Relaxed surfaces of Zr8MnRu3O2 (R-3m)

Miller indices refer to the conventional cell with roughly a = 8.8 Å, c = 21.5 Å. A slab's termination, or an adsorbate's site, needn't be the most stable one. Unless it was free, the lattice is the bulk crystal's, which may come from another functional.

A (0001) slab (4 Mn, 8 O, 12 Ru and 32 Zr atoms, net moment 3 μB), relaxed in r2SCAN with the first 21 atoms held:
56
Lattice="8.7411 0 0 -4.3705 7.57 0 0 0 27.7385" pbc="T T F"
O 0 0 11.541
Zr 4.371 0 11.541
Zr -2.185 3.785 11.541
Zr 2.185 3.785 11.541
Mn 0 5.047 12.458
Zr 0 1.873 12.909
Zr -2.748 6.633 12.909
Zr 2.748 6.633 12.909
Ru 2.825 1.631 13.082
Ru 5.916 1.631 13.082
Ru 4.371 4.308 13.082
Zr -1.618 4.113 14.656
Zr 1.618 4.113 14.656
Zr 0 6.914 14.656
O 0 2.523 15.12
Zr 4.371 2.523 15.12
O -2.185 6.308 15.12
O 2.185 6.308 15.12
Zr 1.618 0.934 15.583
Zr 7.124 0.934 15.583
Zr 4.371 5.702 15.583
Zr 0 1.835 7.756
Zr 0 5.047 7.784
Zr -2.781 6.652 7.756
Zr 2.781 6.652 7.756
O 2.179 1.258 7.992
O 6.562 1.258 7.992
O 4.371 5.054 7.992
Zr 4.371 0.68 8.441
Zr 2.774 3.445 8.441
Zr 5.967 3.445 8.441
Ru 0 3.315 9.864
Ru -1.5 5.912 9.864
Ru 1.5 5.912 9.864
Zr 1.662 0.96 10.263
Zr 7.079 0.96 10.263
Zr 4.371 5.651 10.263
Mn 4.371 2.523 10.575
Ru 4.371 0.757 17.048
Ru 2.841 3.406 17.048
Ru 5.9 3.406 17.048
Zr 0 3.132 17.402
Zr -1.658 6.004 17.402
Zr 1.658 6.004 17.402
Mn 0 0 17.873
O 0 5.047 18.649
Zr 2.409 1.391 18.769
Zr 6.332 1.391 18.769
Zr 4.371 4.789 18.769
Ru 0 1.966 19.858
Ru -2.668 6.587 19.858
Ru 2.668 6.587 19.858
Zr -1.563 4.144 20.066
Zr 1.563 4.144 20.066
Zr 0 6.851 20.066
Mn 4.371 2.523 20.654

A (0001) slab (4 Mn, 8 O, 12 Ru and 32 Zr atoms, net moment 0.8 μB), relaxed in r2SCAN with the first 23 atoms held:
56
Lattice="8.7411 0 0 -4.3705 7.57 0 0 0 28.8495" pbc="T T F"
Mn 0 5.047 11.995
Zr 0 1.873 12.445
Zr -2.748 6.633 12.445
Zr 2.748 6.633 12.445
Ru 2.825 1.631 12.619
Ru 5.916 1.631 12.619
Ru 4.371 4.308 12.619
Zr -1.618 4.113 14.193
Zr 1.618 4.113 14.193
Zr 0 6.914 14.193
O 0 2.523 14.656
Zr 4.371 2.523 14.656
O -2.185 6.308 14.656
O 2.185 6.308 14.656
Zr 1.618 0.934 15.12
Zr 7.124 0.934 15.12
Zr 4.371 5.702 15.12
Ru 4.371 0.739 16.694
Ru 2.825 3.416 16.694
Ru 5.916 3.416 16.694
Zr 0 3.173 16.867
Zr -1.622 5.983 16.867
Zr 1.622 5.983 16.867
Zr 0 5.047 7.732
O 2.493 1.439 7.76
O 6.248 1.439 7.76
O 4.371 4.692 7.76
Zr 4.371 0.63 8.051
Zr 2.731 3.47 8.051
Zr 6.01 3.47 8.051
Zr 1.601 0.924 9.614
Zr 7.14 0.924 9.614
Ru 0 3.297 9.62
Zr 4.371 5.721 9.614
Ru -1.515 5.921 9.62
Ru 1.515 5.921 9.62
Mn 4.371 2.523 10.262
O 0 0 11.096
Zr 4.371 0.01 11.106
Zr 2.194 3.78 11.106
Zr 6.547 3.78 11.106
Mn 0 0 17.334
Zr 2.357 1.361 18.258
Zr 6.384 1.361 18.258
Zr 4.371 4.848 18.258
O 0 5.047 18.252
Ru 0 1.657 19.642
Zr -1.612 4.116 19.635
Zr 1.612 4.116 19.635
Ru -2.935 6.741 19.642
Ru 2.935 6.741 19.642
Zr 0 6.908 19.635
Mn 4.371 2.523 20.17
Zr 1.866 1.077 21.274
Zr 6.875 1.077 21.274
Zr 4.371 5.415 21.274

A (10-11) slab (8 Mn, 16 O, 24 Ru and 64 Zr atoms), relaxed in r2SCAN with the first 42 atoms held:
112
Lattice="8.7411 0 0 0 15.1764 0 0 0 27.6566" pbc="T T F"
Zr 2.748 0.916 12.16
Zr 5.993 0.916 12.16
Zr 0 5.673 12.171
Zr 1.622 8.505 12.16
Zr 7.119 8.505 12.16
Zr 4.371 13.261 12.171
Zr 0 2.517 12.589
O 4.371 2.517 12.589
O 2.185 6.311 12.589
O 6.556 6.311 12.589
O 0 10.105 12.589
Zr 4.371 10.105 12.589
O 2.185 13.9 12.589
O 6.556 13.9 12.589
Zr 2.748 4.118 13.017
Zr 5.993 4.118 13.017
Zr 4.371 6.95 13.006
Zr 1.622 11.706 13.017
Zr 7.119 11.706 13.017
Zr 0 14.538 13.006
Ru 1.546 1.607 14.639
Ru 7.196 1.607 14.639
Ru 2.825 9.195 14.639
Ru 5.916 9.195 14.639
Mn 0 4.221 14.663
Mn 4.371 11.809 14.663
Zr 4.371 1.851 14.81
Zr 1.618 6.605 14.813
Zr 7.124 6.605 14.813
Zr 0 9.439 14.81
Zr 2.753 14.193 14.813
Zr 5.988 14.193 14.813
Ru 4.371 5.055 15.153
Ru 0 12.643 15.153
Zr 2.185 3.776 16.158
Zr 6.556 3.776 16.158
O 0 7.57 16.158
Zr 4.371 7.57 16.158
Zr 2.185 11.364 16.158
Zr 6.556 11.364 16.158
Zr 0 15.158 16.158
O 4.371 15.158 16.158
Mn 4.371 0.519 6.597
Mn 0 8.107 6.597
Zr 4.371 7.357 7.578
Zr 0 14.945 7.578
Zr 2.798 4.285 7.669
Zr 5.943 4.285 7.669
Zr 1.572 11.873 7.669
Zr 7.169 11.873 7.669
Ru 1.723 6.487 7.806
Ru 7.018 6.487 7.806
Ru 2.648 14.075 7.806
Ru 6.093 14.075 7.806
Ru 0 2.19 8.323
Ru 4.371 9.778 8.323
Zr 2.472 1.296 8.864
Zr 6.27 1.296 8.864
Zr 1.899 8.884 8.864
Zr 6.842 8.884 8.864
Zr 0 4.833 9.001
Zr 4.371 12.421 9.001
O 4.371 4.913 9.116
O 0 12.501 9.116
Ru 0 7.442 10.108
Ru 4.371 15.03 10.108
Zr 2.745 6.042 10.321
Zr 5.997 6.042 10.321
Zr 1.626 13.63 10.321
Zr 7.115 13.63 10.321
Zr 4.371 3.218 10.435
Zr 0 10.807 10.435
Mn 0 0.855 10.465
Mn 4.371 8.443 10.465
Ru 1.598 3.3 10.603
Ru 7.143 3.3 10.603
Ru 2.773 10.888 10.603
Ru 5.969 10.888 10.603
Ru 0 2.499 17.219
Ru 4.371 10.087 17.219
Zr 2.725 0.948 17.424
Zr 6.016 0.948 17.424
Zr 0 5.643 17.436
Zr 1.646 8.536 17.424
Zr 7.096 8.536 17.424
Zr 4.371 13.231 17.436
Mn 4.371 3.393 17.767
Ru 2.885 5.916 17.834
Ru 5.856 5.916 17.834
Mn 0 10.981 17.767
Ru 1.485 13.504 17.834
Ru 7.256 13.504 17.834
Zr 0 0.601 19.272
Zr 1.611 3.393 19.283
Zr 7.13 3.393 19.283
Zr 4.371 8.189 19.272
Zr 2.76 10.981 19.283
Zr 5.981 10.981 19.283
O 2.174 1.211 19.692
O 6.568 1.211 19.692
O 0 5.013 19.702
O 2.197 8.799 19.692
O 6.544 8.799 19.692
O 4.371 12.601 19.702
Zr 4.371 1.775 19.93
Zr 1.604 6.608 19.92
Zr 7.137 6.608 19.92
Zr 0 9.363 19.93
Zr 2.767 14.196 19.92
Zr 5.974 14.196 19.92
Zr 4.371 5 20.039
Zr 0 12.588 20.039

A (01-12) slab (8 Mn, 16 O, 24 Ru and 64 Zr atoms), relaxed in r2SCAN with the first 38 atoms held:
112
Lattice="8.7411 0 0 0 17.5137 0 0 0 26.9124" pbc="T T F"
Zr 4.371 2.197 11.336
Zr 4.371 10.954 11.336
Zr 2.748 4.972 12.147
Zr 5.993 4.972 12.147
Zr 2.748 13.729 12.147
Zr 5.993 13.729 12.147
Zr 2.753 8.235 12.159
Zr 5.988 8.235 12.159
Zr 2.753 16.992 12.159
Zr 5.988 16.992 12.159
Zr 0 6.562 12.924
Zr 0 15.319 12.924
Ru 0 0.652 13.226
Mn 0 3.689 13.184
Ru 0 9.409 13.226
Mn 0 12.446 13.184
Zr 2.185 2.213 13.686
Zr 6.556 2.213 13.686
O 2.185 6.591 13.686
O 6.556 6.591 13.686
Zr 2.185 10.97 13.686
Zr 6.556 10.97 13.686
O 2.185 15.348 13.686
O 6.556 15.348 13.686
Ru 4.371 3.773 14.147
Ru 4.371 12.53 14.147
Mn 4.371 0.736 14.189
Mn 4.371 9.493 14.189
Zr 4.371 6.621 14.449
Zr 4.371 15.377 14.449
Zr 1.618 4.947 15.214
Zr 7.124 4.947 15.214
Zr 1.622 8.211 15.226
Zr 7.119 8.211 15.226
Zr 1.618 13.704 15.214
Zr 7.124 13.704 15.214
Zr 1.622 16.968 15.226
Zr 7.119 16.968 15.226
Zr 2.225 6.76 7.565
Zr 6.516 6.76 7.565
Zr 2.225 15.517 7.565
Zr 6.516 15.517 7.565
O 2.089 2.252 7.836
O 6.652 2.252 7.836
O 2.089 11.009 7.836
O 6.652 11.009 7.836
Zr 0 2.055 8.059
Mn 0 5.222 8.098
Zr 0 10.812 8.059
Mn 0 13.979 8.098
Ru 0 8.044 8.233
Ru 0 16.801 8.233
Zr 2.716 0.663 9.022
Zr 6.025 0.663 9.022
Zr 2.703 3.842 8.997
Zr 6.039 3.842 8.997
Zr 2.716 9.42 9.022
Zr 6.025 9.42 9.022
Zr 2.703 12.599 8.997
Zr 6.039 12.599 8.997
Zr 4.371 6.608 9.914
Zr 4.371 15.365 9.914
Ru 1.573 6.532 10.067
Ru 7.168 6.532 10.067
Ru 1.573 15.289 10.067
Ru 7.168 15.289 10.067
Zr 0 0.034 10.636
O 4.371 0.002 10.598
Zr 0 4.25 10.607
O 4.371 4.403 10.595
Zr 0 8.791 10.636
O 4.371 8.759 10.598
Zr 0 13.007 10.607
O 4.371 13.16 10.595
Ru 1.645 2.168 11.097
Ru 7.096 2.168 11.097
Ru 1.645 10.924 11.097
Ru 7.096 10.924 11.097
Zr 0 2.255 16.061
Zr 0 11.012 16.061
Ru 2.837 2.092 16.376
Ru 5.904 2.092 16.376
Ru 2.837 10.849 16.376
Ru 5.904 10.849 16.376
Zr 4.371 4.455 16.724
Zr 4.371 13.212 16.724
O 0 0.057 16.782
O 0 4.371 16.776
Zr 4.371 8.573 16.845
O 0 8.813 16.782
O 0 13.128 16.776
Zr 4.371 17.33 16.845
Ru 2.645 6.507 17.376
Ru 6.096 6.507 17.376
Ru 2.645 15.264 17.376
Ru 6.096 15.264 17.376
Zr 0 6.62 17.455
Zr 0 15.377 17.455
Zr 1.687 0.659 18.208
Zr 7.054 0.659 18.208
Zr 1.687 9.416 18.208
Zr 7.054 9.416 18.208
Zr 1.747 4.014 18.321
Zr 6.994 4.014 18.321
Zr 1.747 12.77 18.321
Zr 6.994 12.77 18.321
Zr 4.371 2.27 18.975
Zr 4.371 11.027 18.975
Ru 4.371 4.728 19.176
Ru 4.371 13.485 19.176
Mn 4.371 7.482 19.344
Mn 4.371 16.239 19.344

A (20-25) slab (8 Mn, 16 O, 24 Ru and 64 Zr atoms, net moment 0.4 μB), relaxed in r2SCAN with the first 43 atoms held:
112
Lattice="8.7411 0 0 -4.3705 19.0797 0 0 0 25.6831" pbc="T T F"
Zr 2.748 6.651 10.735
Zr 5.993 6.651 10.735
Zr 0 5.006 10.936
O 4.371 5.006 10.936
Zr -2.185 14.546 10.936
Zr 2.185 14.546 10.936
Zr 2.748 3.361 11.138
Zr 5.993 3.361 11.138
Zr -1.618 9.629 11.47
Zr 1.618 9.629 11.47
Zr 4.371 16.835 11.466
Ru -1.546 17.126 11.533
Ru 1.546 17.126 11.533
Zr 4.371 0.739 12.208
Mn 0 7.362 12.223
Ru 4.371 13.736 12.347
O 2.185 1.487 12.356
O 6.556 1.487 12.356
Ru 4.371 8.319 12.365
O 0 11.027 12.356
Zr 4.371 11.027 12.356
Zr 0 2.236 12.504
Mn 0 14.692 12.489
Ru 1.546 4.929 13.179
Ru 7.196 4.929 13.179
Zr 4.371 5.219 13.246
Zr -1.618 12.426 13.242
Zr 1.618 12.426 13.242
Zr -2.748 18.693 13.574
Zr 2.748 18.693 13.574
Zr 2.185 7.509 13.776
Zr 6.556 7.509 13.776
Zr 0 17.048 13.776
O 4.371 17.048 13.776
Zr -2.748 15.404 13.977
Zr 2.748 15.404 13.977
Zr 2.753 2.592 14.309
Zr 5.988 2.592 14.309
Zr 0 9.798 14.306
Ru 2.825 10.089 14.373
Ru 5.916 10.089 14.373
Zr 4.371 12.782 15.047
Mn 4.371 0.325 15.062
Zr 0 0.181 7.693
Zr 2.784 7.302 7.677
Zr 5.957 7.302 7.677
Ru 2.6 0.044 7.822
Ru 6.141 0.044 7.822
Zr 4.371 11.685 7.898
Zr 2.24 2.583 7.997
Zr 6.501 2.583 7.997
O 0 11.919 8.025
Zr -1.633 13.498 8.085
Zr 1.633 13.498 8.085
Zr -1.548 10.331 8.389
Zr 1.548 10.331 8.389
Zr 4.371 4.803 8.722
Zr -2.749 16.699 8.657
Zr 2.749 16.699 8.657
Ru 1.6 5.219 8.807
Ru 7.141 5.219 8.807
Mn 4.371 14.31 9.115
Zr 0 7.705 9.314
Ru 4.371 1.817 9.419
O 2.223 8.512 9.524
O 6.518 8.512 9.524
Ru 0 15.111 9.47
Zr 0 18.022 9.489
Mn 0 2.659 9.617
O 4.371 18.029 9.596
Zr 4.371 9.264 9.692
Ru 2.888 12.002 10.126
Ru 5.853 12.002 10.126
Zr 1.639 0.409 10.361
Zr 7.102 0.409 10.361
Zr 0 12.267 10.472
Ru 0 1.237 15.141
O 4.371 4.037 15.13
Zr 0 3.998 15.171
O -2.196 13.52 15.162
O 2.196 13.52 15.162
Ru 0 6.764 15.307
Mn 4.371 7.707 15.346
Zr 0 14.275 15.372
Ru -1.586 16.979 15.911
Ru 1.586 16.979 15.911
Zr 2.76 5.33 16.112
Zr 5.981 5.33 16.112
Zr 4.371 17.193 16.092
Zr -1.592 11.668 16.414
Zr 1.592 11.668 16.414
O 0 10.043 16.601
Zr 4.371 9.989 16.578
Zr 1.954 0.482 16.808
Zr 6.787 0.482 16.808
Zr -1.601 8.374 16.766
Zr 1.601 8.374 16.766
Ru 1.708 3.084 16.908
Ru 7.033 3.084 16.908
Zr -2.718 14.704 17.065
Zr 2.718 14.704 17.065
Zr 4.371 2.611 17.171
Ru 0 18.96 17.481
O 4.371 15.768 17.691
Zr 0 5.81 17.773
Ru 0 13.679 17.809
O 2.202 6.645 17.863
O 6.539 6.645 17.863
Mn 4.371 12.339 17.915
Zr 0 16.259 17.893
Zr 4.371 7.093 17.963
Mn 0 2.514 18.647
